Relaxed structures from a DFT study of these cases:
- Pt in place of one Ni atom in the top plane of the Ni-terminated δ-Ni2Si(100) surface; axes b < a < c
- Pt in place of one Ni atom 0.7 Å below the Ni-terminated δ-Ni2Si(100) surface; axes b < a < c
- Pt in place of one Ni atom 3.8 Å below the Ni-terminated δ-Ni2Si(100) surface; axes b < a < c
- Pt in place of one Ni atom 4.4 Å below the Ni-terminated δ-Ni2Si(100) surface; axes b < a < c

They can include metastable forms, forms that only their symmetry keeps from distorting, and reference structures, such as a clean host or a free molecule. Many lattices were held, and may come from another functional. Learned potentials proposed many of the starting structures, and made any amorphous part.

A slab (39 Ni, 1 Pt and 20 Si atoms), relaxed in rev-vdW-DF2 with the first 24 atoms held:
60
Lattice="7.9554 0 0 -3.4654 6.5672 0 0 0 25.6" pbc="T T F"
Ni 0.833 1.489 5.5
Ni -0.9 4.773 5.5
Ni 3.056 2.662 6.145
Ni 1.323 5.945 6.145
Si 6.811 0.446 6.372
Si 5.078 3.729 6.372
Si 2.833 0.446 6.732
Si 1.101 3.729 6.732
Ni -0.922 2.662 6.958
Ni -2.655 5.945 6.958
Ni 4.811 1.489 7.603
Ni 3.078 4.773 7.603
Ni 1.412 1.794 8.006
Ni -0.321 5.078 8.006
Ni 7.145 0.622 8.652
Ni 5.412 3.905 8.652
Si 3.39 2.838 8.878
Si 1.657 6.122 8.878
Si -0.588 2.838 9.238
Si -2.321 6.122 9.238
Ni 3.167 0.622 9.464
Ni 1.434 3.905 9.464
Ni 5.39 1.794 10.109
Ni 3.657 5.078 10.109
Ni 0.821 1.483 10.528
Ni -0.912 4.766 10.528
Ni 3.052 2.661 11.139
Ni 1.319 5.944 11.139
Si 6.812 0.446 11.391
Si 5.079 3.73 11.391
Si 2.824 0.442 11.749
Si 1.092 3.726 11.752
Ni -0.917 2.665 12.024
Ni -2.649 5.949 12.025
Ni 4.791 1.48 12.581
Ni 3.062 4.765 12.583
Ni 1.393 1.786 13.026
Ni -0.34 5.07 13.026
Ni 7.142 0.619 13.648
Ni 5.407 3.906 13.648
Si 3.396 2.841 13.901
Si 1.661 6.128 13.9
Si -0.644 2.81 14.345
Si -2.381 6.091 14.346
Ni 1.391 3.884 14.447
Ni 3.121 0.6 14.46
Ni 5.338 1.768 15.038
Ni 3.599 5.049 15.054
Ni 0.861 1.498 15.572
Ni -0.879 4.794 15.571
Ni 2.986 2.651 16.105
Ni 1.273 5.897 16.104
Ni -0.966 2.641 16.741
Si 2.756 0.406 16.787
Si 1.056 3.708 16.78
Ni -2.72 5.913 16.771
Si 6.721 0.38 16.87
Si 4.972 3.696 16.874
Ni 3.003 4.735 17.446
Pt 4.719 1.443 17.618

A slab (39 Ni, 1 Pt and 20 Si atoms), relaxed in rev-vdW-DF2 with the first 24 atoms held:
60
Lattice="7.9554 0 0 -3.4654 6.5672 0 0 0 25.6" pbc="T T F"
Ni 0.833 1.489 5.5
Ni -0.9 4.773 5.5
Ni 3.056 2.662 6.145
Ni 1.323 5.945 6.145
Si 6.811 0.446 6.372
Si 5.078 3.729 6.372
Si 2.833 0.446 6.732
Si 1.101 3.729 6.732
Ni -0.922 2.662 6.958
Ni -2.655 5.945 6.958
Ni 4.811 1.489 7.603
Ni 3.078 4.773 7.603
Ni 1.412 1.794 8.006
Ni -0.321 5.078 8.006
Ni 7.145 0.622 8.652
Ni 5.412 3.905 8.652
Si 3.39 2.838 8.878
Si 1.657 6.122 8.878
Si -0.588 2.838 9.238
Si -2.321 6.122 9.238
Ni 3.167 0.622 9.464
Ni 1.434 3.905 9.464
Ni 5.39 1.794 10.109
Ni 3.657 5.078 10.109
Ni 0.821 1.483 10.529
Ni -0.911 4.765 10.529
Ni 3.054 2.662 11.136
Ni 1.321 5.945 11.136
Si 6.811 0.447 11.395
Si 5.079 3.73 11.395
Si 2.828 0.444 11.75
Si 1.094 3.727 11.753
Ni -0.916 2.666 12.03
Ni -2.648 5.95 12.024
Ni 4.792 1.48 12.588
Ni 3.062 4.765 12.584
Ni 1.398 1.784 13.019
Ni -0.338 5.075 13.019
Ni 7.141 0.617 13.653
Ni 5.405 3.907 13.653
Si 3.398 2.842 13.921
Si 1.663 6.129 13.922
Si -0.667 2.797 14.36
Ni 1.386 3.882 14.439
Si -2.387 6.088 14.36
Ni 3.121 0.599 14.459
Ni 5.32 1.759 15.073
Ni 3.57 5.034 15.053
Ni 0.876 1.544 15.529
Ni -0.831 4.778 15.53
Ni 3.007 2.644 16.136
Ni 1.28 5.919 16.137
Si 2.844 0.453 16.794
Ni -1.004 2.619 16.764
Si 1.029 3.693 16.765
Si 6.612 0.389 17.011
Si 4.919 3.6 17
Pt -2.706 5.92 16.954
Ni 4.718 1.443 17.524
Ni 2.929 4.695 17.495

A slab (39 Ni, 1 Pt and 20 Si atoms), relaxed in rev-vdW-DF2 with the first 24 atoms held:
60
Lattice="7.9554 0 0 -3.4654 6.5672 0 0 0 25.6" pbc="T T F"
Ni 0.833 1.489 5.5
Ni -0.9 4.773 5.5
Ni 3.056 2.662 6.145
Ni 1.323 5.945 6.145
Si 6.811 0.446 6.372
Si 5.078 3.729 6.372
Si 2.833 0.446 6.732
Si 1.101 3.729 6.732
Ni -0.922 2.662 6.958
Ni -2.655 5.945 6.958
Ni 4.811 1.489 7.603
Ni 3.078 4.773 7.603
Ni 1.412 1.794 8.006
Ni -0.321 5.078 8.006
Ni 7.145 0.622 8.652
Ni 5.412 3.905 8.652
Si 3.39 2.838 8.878
Si 1.657 6.122 8.878
Si -0.588 2.838 9.238
Si -2.321 6.122 9.238
Ni 3.167 0.622 9.464
Ni 1.434 3.905 9.464
Ni 5.39 1.794 10.109
Ni 3.657 5.078 10.109
Ni 0.827 1.486 10.536
Ni -0.898 4.773 10.534
Ni 3.065 2.666 11.145
Ni 1.331 5.949 11.122
Si 5.096 3.738 11.332
Si 6.808 0.444 11.396
Si 2.828 0.447 11.743
Si 1.099 3.724 11.743
Ni -0.894 2.653 12.025
Ni -2.646 5.972 12.024
Ni 4.777 1.439 12.608
Ni 3.018 4.772 12.608
Ni -0.237 5.122 13.032
Ni 1.409 1.792 13.054
Ni 7.159 0.628 13.642
Pt 5.414 3.905 13.713
Si 3.326 2.804 13.968
Si 1.684 6.135 13.99
Si -0.564 2.768 14.419
Si -2.364 6.179 14.418
Ni 3.146 0.605 14.542
Ni 1.41 3.896 14.541
Ni 5.393 1.681 15.137
Ni 3.567 5.141 15.136
Ni -0.813 4.817 15.631
Ni 0.919 1.532 15.678
Ni 3.058 2.661 16.208
Ni 1.305 5.934 16.218
Ni -0.943 2.653 16.816
Ni -2.673 5.93 16.815
Si 2.836 0.439 16.872
Si 6.735 0.404 16.929
Si 1.098 3.733 16.871
Si 5.01 3.691 16.979
Ni 4.781 1.477 17.526
Ni 3.053 4.752 17.526

A slab (39 Ni, 1 Pt and 20 Si atoms), relaxed in rev-vdW-DF2 with the first 24 atoms held:
60
Lattice="7.9554 0 0 -3.4654 6.5672 0 0 0 25.6" pbc="T T F"
Ni 0.833 1.489 5.5
Ni -0.9 4.773 5.5
Ni 3.056 2.662 6.145
Ni 1.323 5.945 6.145
Si 6.811 0.446 6.372
Si 5.078 3.729 6.372
Si 2.833 0.446 6.732
Si 1.101 3.729 6.732
Ni -0.922 2.662 6.958
Ni -2.655 5.945 6.958
Ni 4.811 1.489 7.603
Ni 3.078 4.773 7.603
Ni 1.412 1.794 8.006
Ni -0.321 5.078 8.006
Ni 7.145 0.622 8.652
Ni 5.412 3.905 8.652
Si 3.39 2.838 8.878
Si 1.657 6.122 8.878
Si -0.588 2.838 9.238
Si -2.321 6.122 9.238
Ni 3.167 0.622 9.464
Ni 1.434 3.905 9.464
Ni 5.39 1.794 10.109
Ni 3.657 5.078 10.109
Ni -0.957 4.742 10.518
Ni 0.804 1.474 10.558
Ni 3.071 2.67 11.132
Ni 1.32 5.944 11.102
Si 6.787 0.433 11.434
Si 5.062 3.721 11.457
Si 2.794 0.484 11.704
Si 1.11 3.674 11.703
Ni -0.929 2.64 12.077
Ni -2.677 5.951 12.076
Ni 4.765 1.448 12.638
Ni 3.018 4.758 12.638
Ni 1.43 1.804 13.084
Pt -0.284 5.097 13.082
Ni 7.156 0.628 13.685
Ni 5.392 3.895 13.724
Si 3.396 2.842 13.997
Si 1.721 6.156 14.112
Si -0.638 2.787 14.441
Si -2.391 6.11 14.441
Ni 3.121 0.629 14.626
Ni 1.414 3.863 14.627
Ni 5.347 1.768 15.133
Ni 3.609 5.059 15.133
Ni 0.875 1.512 15.657
Ni -0.909 4.768 15.713
Ni 3.015 2.641 16.225
Ni 1.241 5.903 16.295
Si 2.776 0.442 16.929
Ni -0.966 2.601 16.857
Si 1.064 3.685 16.929
Si 4.996 3.686 16.924
Ni -2.731 5.944 16.857
Si 6.666 0.37 16.992
Ni 4.734 1.481 17.54
Ni 3.028 4.715 17.54
